Relaxed structures: In0.375Ga0.625As0.875Sb0.125/Al0.625Ga0.375As0.4375Sb0.5625 on InP(001)

Each layer is strained to the substrate's lattice, and an alloy is one quasirandom cell.

A superlattice of the two layers (Al17As32Ga22In9Sb16), relaxed in r2SCAN:
96
Lattice="8.3226 0 0 0 8.3226 0 0 0 35.4905" pbc="T T T"
Ga 4.117 4.223 0.764
In 4.121 8.259 0.78
In 0.036 0 0.866
In 0.035 4.164 0.863
As 6.111 4.174 2.231
As 6.216 0.007 2.349
As 2.208 4.175 2.336
As 2.104 0.005 2.455
Ga 6.204 6.218 3.636
Ga 6.184 2.122 3.658
Ga 2.122 6.217 3.742
Ga 2.138 2.124 3.76
As 8.279 2.191 5.012
As 8.282 6.148 4.974
As 4.209 6.243 5.095
As 4.209 2.085 5.161
Ga 4.252 4.197 6.494
Ga 8.218 4.197 6.453
Ga 4.255 8.288 6.503
In 8.238 8.306 6.479
Sb 2.065 4.229 7.939
As 6.242 4.249 7.931
As 6.144 8.23 8.048
Sb 2.181 8.25 8.071
In 6.201 2.116 9.478
Ga 6.206 6.2 9.465
Ga 2.11 6.19 9.646
In 2.117 2.127 9.704
As 8.275 6.231 10.875
As 4.206 6.123 11.004
As 8.255 2.075 11.078
As 4.232 2.197 11.202
In 8.282 8.259 12.548
Ga 4.206 4.207 12.596
In 8.284 4.211 12.551
In 4.202 8.275 12.554
As 2.165 4.189 13.995
As 6.164 4.192 14.11
As 2.079 8.304 14.074
As 6.245 8.3 14.184
Ga 2.09 2.103 15.376
Ga 2.103 6.227 15.406
Ga 6.237 2.099 15.484
Ga 6.226 6.231 15.523
As 0.051 2.104 16.817
As 4.115 2.088 16.811
As 0.054 6.217 16.81
As 4.115 6.236 16.843
Ga 4.066 0.007 18.169
Al 0.108 4.176 18.209
Al 4.064 4.154 18.194
Al 0.12 8.305 18.151
As 2.091 8.308 19.643
Sb 6.241 8.3 19.625
As 2.097 4.178 19.671
Sb 6.236 4.18 19.699
Al 2.092 2.074 20.998
Al 2.157 6.251 21.08
Al 6.248 2.045 21.212
Al 6.129 6.276 21.291
Sb 0.073 2.043 22.696
Sb 4.105 2.059 22.695
Sb 0.043 6.271 22.69
As 4.086 6.27 22.652
Ga 4.133 4.276 24.112
Al 0.009 4.157 24.231
Ga 4.057 8.214 24.2
Ga 0.117 8.317 24.322
As 2.126 8.275 25.742
Sb 6.213 8.287 25.738
Sb 2.118 4.188 25.755
Sb 6.191 4.201 25.753
Ga 2.184 1.972 27.154
Ga 6.12 2.071 27.28
Al 2.098 6.343 27.271
Al 6.243 6.256 27.408
Sb 0.042 2.056 28.699
As 4.099 2.053 28.694
As 0.064 6.277 28.703
As 4.116 6.269 28.696
Al 4.046 4.167 30.031
Al 0.138 4.285 30.145
Ga 4.09 8.32 30.099
Al 0.113 8.208 30.225
Sb 6.214 4.207 31.548
As 2.135 4.204 31.584
As 2.149 8.28 31.63
Sb 6.199 8.274 31.652
Al 2.115 2.096 32.916
Al 6.232 2.114 33.119
Al 2.219 6.222 33.065
Al 6.074 6.201 33.265
Sb 0.071 2.082 34.555
Sb 4.11 2.168 34.635
Sb 0.038 6.241 34.557
As 4.088 6.148 34.698
